Relaxed structures: P2/c GdTaO4(001) on I-4 Cu2ZnSnS4(100)

2 cells of GdTaO4(001) on 1 of Cu2ZnSnS4(100), with [100] along [010]; the film is strained by +5.0% and −1.4% in the plane and −1.2% along its normal. The learned potential PET-MAD placed the film on the substrate, for up to three pairs of terminations. DFT then relaxed up to 6 Å on each side of the interface, with the rest of the substrate held and the rest of the film rigid, and the same atoms of each slab alone.

The interface (18 Cu, 14 Gd, 56 O, 36 S, 9 Sn, 14 Ta and 9 Zn atoms), relaxed in r2SCAN+rVV10:
156
Lattice="5.3958 0 0 0 10.7689 0 0 0 57.6" pbc="T T F"
S 3.938 6.584 7.35
S 1.429 9.623 7.285
Sn 2.661 8.156 8.599
Zn 5.148 5.97 9.05
Cu 0.255 10.191 8.992
Cu 2.686 2.675 9.817
S 1.24 1.166 10.143
S 4.138 4.163 10.195
S 1.423 6.748 10.293
S 4.058 9.38 10.274
Cu 2.729 5.372 11.57
Cu 0.019 8.05 11.554
Zn 2.709 10.719 11.568
Sn 0.029 2.676 11.659
S 4.102 6.687 12.87
S 1.262 9.462 12.908
S 3.975 1.28 13.033
S 1.463 4.11 13.004
Cu 0 0 14.296
Cu 2.698 2.692 14.296
Zn 0 5.385 14.296
Sn 2.698 8.077 14.296
S 1.393 1.3 15.567
S 3.968 4.085 15.601
S 1.305 6.684 15.724
S 4.125 9.469 15.689
Zn 2.698 0 16.994
Sn 0 2.692 16.994
Cu 2.698 5.385 16.994
Cu 0 8.077 16.994
S 4.091 6.684 18.265
S 1.27 9.469 18.299
S 4.003 1.3 18.422
S 1.428 4.085 18.387
Cu 0 0 19.692
Cu 2.698 2.692 19.692
Zn 0 5.385 19.692
Sn 2.698 8.077 19.692
S 1.393 1.3 20.962
S 3.968 4.085 20.997
S 1.305 6.684 21.119
S 4.125 9.469 21.085
Zn 2.698 0 22.39
Sn 0 2.692 22.39
Cu 2.698 5.385 22.39
Cu 0 8.077 22.39
S 4.091 6.684 23.66
S 1.27 9.469 23.695
S 4.003 1.3 23.817
S 1.428 4.085 23.783
Cu 0 0 25.088
Cu 2.698 2.692 25.088
Zn 0 5.385 25.088
Sn 2.698 8.077 25.088
S 1.394 1.318 26.32
S 3.952 4.126 26.4
S 1.28 6.668 26.522
S 4.152 9.434 26.479
Zn 2.707 0.014 27.73
Sn 0.07 2.773 27.734
Cu 2.618 5.36 27.809
Cu 5.309 7.978 27.861
S 1.362 9.383 28.939
S 4.014 1.428 29.096
S 4.002 6.566 29.16
S 1.465 4.024 29.346
Cu 5.176 10.472 29.926
Cu 2.785 2.703 30.547
Zn 0.007 5.32 30.622
Sn 2.788 8.126 30.629
S 3.642 10.176 31.524
S 0.777 7.252 31.589
O 3.336 2.339 32.404
O 5.368 4.36 32.361
O 3.594 7.481 32.58
O 0.632 9.95 33.025
Ta 4.662 8.811 33.538
Gd 2.048 0.734 33.625
Ta 4.441 3.316 33.551
Gd 2.007 6.336 33.801
O 3.226 4.528 34.311
O 3.475 9.94 34.477
O 0.538 2.472 34.569
O 0.575 7.906 34.833
O 3.498 1.973 35.072
O 3.514 7.382 35.131
O 0.652 5.306 35.411
O 0.853 0.044 35.548
Ta 4.934 1.205 36.212
Gd 2.208 3.649 36.221
Ta 4.917 6.596 36.242
Gd 2.256 9.061 36.257
O 3.678 5.372 36.979
O 3.77 10.765 37.039
O 0.911 1.98 37.444
O 0.912 7.309 37.482
O 3.91 2.598 37.602
O 3.905 7.964 37.637
O 1.131 4.511 38.08
O 1.131 9.895 38.08
Gd 2.58 0.838 38.851
Ta 5.275 3.339 38.852
Gd 2.58 6.222 38.851
Ta 5.275 8.723 38.852
O 4.033 4.517 39.623
O 4.033 9.901 39.623
O 1.239 2.62 40.128
O 1.239 8.005 40.128
O 4.245 1.926 40.189
O 4.245 7.31 40.189
O 1.453 0.029 40.692
O 1.453 5.413 40.692
Ta 0.21 1.206 41.466
Gd 2.906 3.707 41.465
Ta 0.21 6.59 41.466
Gd 2.906 9.091 41.465
O 4.358 0.031 42.236
O 4.358 5.415 42.236
O 1.566 1.923 42.742
O 1.566 7.308 42.742
O 4.571 2.618 42.803
O 4.571 8.003 42.803
O 1.78 4.511 43.308
O 1.78 9.895 43.308
Gd 3.23 0.838 44.079
Ta 0.529 3.339 44.079
Gd 3.23 6.222 44.079
Ta 0.529 8.723 44.079
O 4.683 4.517 44.851
O 4.683 9.901 44.851
O 1.913 2.568 45.277
O 1.913 7.953 45.277
O 4.9 1.958 45.465
O 4.9 7.343 45.465
O 2.099 5.354 45.902
O 2.099 10.738 45.902
Ta 0.91 1.199 46.676
Gd 3.584 3.675 46.686
Ta 0.91 6.583 46.676
Gd 3.584 9.06 46.686
O 5.073 5.35 47.447
O 5.073 10.735 47.447
O 2.312 2.01 47.759
O 2.312 7.394 47.759
O 5.196 2.479 48.201
O 5.196 7.864 48.201
O 2.554 4.597 48.571
O 2.554 9.982 48.571
Gd 3.849 0.838 49.213
Gd 3.849 6.222 49.213
Ta 1.174 3.464 49.267
Ta 1.174 8.849 49.267
O 0.013 4.645 50.096
O 0.013 10.03 50.096
O 2.07 2.305 50.352
O 2.07 7.69 50.352

The strained slab of P2/c GdTaO4(001) alone (14 Gd, 56 O and 14 Ta atoms), relaxed in r2SCAN+rVV10:
84
Lattice="5.3958 0 0 0 10.7689 0 0 0 32" pbc="T T F"
O 3.773 2.368 7.072
O 3.773 7.752 7.072
O 0.417 4.684 7.339
O 0.417 10.068 7.339
Gd 1.968 0.914 8.168
Ta 4.642 3.519 8.177
Gd 1.968 6.299 8.168
Ta 4.642 8.903 8.177
O 3.27 4.672 8.849
O 3.27 10.056 8.849
O 0.639 2.563 9.256
O 0.639 7.947 9.255
O 3.537 2.093 9.666
O 3.537 7.478 9.665
O 0.751 0.053 9.984
O 0.751 5.437 9.984
Ta 4.93 1.29 10.771
Gd 2.242 3.747 10.758
Ta 4.93 6.675 10.771
Gd 2.242 9.132 10.758
O 3.747 0.053 11.536
O 3.748 5.438 11.536
O 0.93 2.03 11.993
O 0.93 7.414 11.993
O 3.923 2.656 12.168
O 3.923 8.041 12.168
O 1.149 4.588 12.616
O 1.149 9.973 12.616
Gd 2.599 0.915 13.386
Ta 5.294 3.416 13.387
Gd 2.599 6.299 13.386
Ta 5.294 8.801 13.387
O 4.052 4.594 14.159
O 4.052 9.979 14.159
O 4.264 2.003 14.725
O 1.258 2.697 14.664
O 4.264 7.388 14.725
O 1.258 8.082 14.664
O 1.472 0.106 15.228
O 1.472 5.49 15.228
Ta 0.229 1.283 16.001
Gd 2.925 3.784 16
Ta 0.229 6.668 16.001
Gd 2.925 9.168 16
O 4.377 0.108 16.771
O 4.377 5.492 16.771
O 1.585 2.001 17.278
O 4.59 2.696 17.339
O 1.585 7.385 17.278
O 4.59 8.08 17.339
O 1.799 4.588 17.843
O 1.799 9.973 17.843
Gd 3.249 0.915 18.614
Ta 0.548 3.416 18.615
Gd 3.249 6.299 18.614
Ta 0.548 8.801 18.615
O 4.702 4.594 19.387
O 4.702 9.979 19.387
O 1.932 2.645 19.813
O 1.932 8.03 19.813
O 4.919 2.036 20
O 4.919 7.42 20
O 2.118 0.047 20.437
O 2.118 5.431 20.437
Ta 0.929 1.276 21.212
Gd 3.603 3.752 21.222
Ta 0.929 6.66 21.212
Gd 3.603 9.137 21.222
O 5.092 0.043 21.983
O 5.092 5.427 21.983
O 2.331 2.087 22.295
O 2.331 7.471 22.295
O 5.215 2.557 22.736
O 5.215 7.941 22.736
O 2.573 4.674 23.106
O 2.573 10.059 23.106
Gd 3.868 0.915 23.748
Gd 3.868 6.299 23.748
Ta 1.193 3.541 23.803
Ta 1.193 8.926 23.803
O 0.032 4.723 24.632
O 0.032 10.107 24.632
O 2.089 2.382 24.888
O 2.089 7.767 24.888

The interface (18 Cu, 14 Gd, 56 O, 36 S, 9 Sn, 14 Ta and 9 Zn atoms), relaxed in r2SCAN+rVV10:
156
Lattice="5.3958 0 0 0 10.7689 0 0 0 56" pbc="T T F"
S 1.843 4.797 6.792
S 3.369 6.274 6.896
Sn 2.123 8.341 8.007
Zn 5.387 5.524 8.182
Cu 2.264 3.329 8.382
Cu 0.347 10.395 8.772
S 1.499 1.409 9.315
S 4.068 4.079 9.468
S 4.008 9.297 9.48
S 1.252 6.74 9.691
Cu 2.706 5.37 10.785
Zn 2.773 10.751 10.778
Sn 0.036 2.68 10.87
Cu 5.345 8.118 10.933
S 4.066 6.667 12.137
S 1.294 9.521 12.147
S 1.458 4.083 12.246
S 4.011 1.289 12.263
Cu 0 0 13.543
Cu 2.698 2.692 13.543
Zn 0 5.385 13.543
Sn 2.698 8.077 13.543
S 1.393 1.3 14.813
S 3.968 4.085 14.848
S 4.125 9.469 14.935
S 1.305 6.684 14.97
Zn 2.698 0 16.241
Sn 0 2.692 16.241
Cu 2.698 5.385 16.241
Cu 0 8.077 16.241
S 4.091 6.684 17.511
S 1.27 9.469 17.546
S 1.428 4.085 17.633
S 4.003 1.3 17.668
Cu 0 0 18.938
Cu 2.698 2.692 18.938
Zn 0 5.385 18.938
Sn 2.698 8.077 18.938
S 1.393 1.3 20.209
S 3.968 4.085 20.243
S 4.125 9.469 20.331
S 1.305 6.684 20.366
Zn 2.698 0 21.636
Sn 0 2.692 21.636
Cu 2.698 5.385 21.636
Cu 0 8.077 21.636
S 4.091 6.684 22.907
S 1.27 9.469 22.941
S 1.428 4.085 23.029
S 4.003 1.3 23.064
Cu 0 0 24.334
Cu 2.698 2.692 24.334
Zn 0 5.385 24.334
Sn 2.698 8.077 24.334
S 1.393 1.262 25.583
S 3.971 4.082 25.604
S 4.115 9.479 25.743
S 1.275 6.743 25.774
Sn 5.359 2.635 26.992
Cu 2.754 5.449 26.96
Zn 2.597 10.672 27.048
Cu 0.067 8.195 27.117
S 1.505 4.02 28.228
S 4.05 6.794 28.243
S 3.887 1.272 28.403
S 1.245 9.524 28.591
Zn 5.382 5.332 29.376
Cu 5.375 0.165 29.676
Cu 2.592 2.691 29.665
Sn 2.825 8.068 30.082
S 4.335 3.799 30.659
S 1.438 6.245 30.951
O 4.774 0.864 31.448
O 1.786 2.046 31.387
O 4.3 7.544 31.467
O 1.737 9.226 31.712
Ta 0.184 2.319 32.362
Gd 2.913 0.303 32.591
Ta 0.406 8.145 32.602
Gd 3.503 5.524 32.654
O 4.649 9.386 33.328
O 4.758 3.803 33.405
O 1.824 7.409 33.839
O 1.627 1.92 33.853
O 4.875 6.751 33.937
O 4.616 1.296 33.966
O 2.124 4.789 34.313
O 1.964 10.149 34.448
Ta 0.753 0.633 35.193
Gd 3.515 3.042 35.157
Ta 0.902 5.974 35.155
Gd 3.502 8.471 35.174
O 5.026 4.812 35.919
O 4.916 10.175 35.944
O 2.23 6.677 36.428
O 2.138 1.298 36.461
O 5.15 1.997 36.535
O 5.227 7.385 36.501
O 2.402 3.889 37.014
O 2.402 9.273 37.014
Gd 3.852 0.216 37.785
Ta 1.151 2.717 37.785
Gd 3.852 5.6 37.785
Ta 1.151 8.101 37.785
O 5.304 3.895 38.557
O 5.304 9.279 38.557
O 0.12 1.304 39.123
O 2.51 1.998 39.062
O 0.12 6.688 39.123
O 2.51 7.382 39.062
O 2.725 4.791 39.626
O 2.725 10.176 39.626
Ta 1.482 0.584 40.399
Gd 4.177 3.085 40.398
Ta 1.482 5.968 40.399
Gd 4.177 8.469 40.398
O 0.233 4.793 41.17
O 0.233 10.177 41.17
O 2.837 1.301 41.676
O 0.446 1.996 41.737
O 2.837 6.686 41.676
O 0.446 7.38 41.737
O 3.051 3.889 42.241
O 3.051 9.273 42.241
Gd 4.501 0.216 43.012
Ta 1.8 2.717 43.013
Gd 4.501 5.6 43.012
Ta 1.8 8.101 43.013
O 0.558 3.895 43.785
O 0.558 9.279 43.785
O 3.184 1.946 44.211
O 3.184 7.33 44.211
O 0.775 1.336 44.399
O 0.775 6.721 44.399
O 3.37 4.732 44.835
O 3.37 10.116 44.835
Ta 2.181 0.577 45.61
Gd 4.855 3.053 45.62
Ta 2.181 5.961 45.61
Gd 4.855 8.437 45.62
O 0.948 4.728 46.381
O 0.948 10.112 46.381
O 3.583 1.387 46.693
O 3.583 6.772 46.693
O 1.071 1.857 47.134
O 1.071 7.242 47.134
O 3.825 3.975 47.504
O 3.825 9.359 47.504
Gd 5.12 0.215 48.146
Gd 5.12 5.6 48.146
Ta 2.445 2.842 48.201
Ta 2.445 8.226 48.201
O 1.284 4.023 49.03
O 1.284 9.408 49.03
O 3.341 1.683 49.286
O 3.341 7.068 49.286
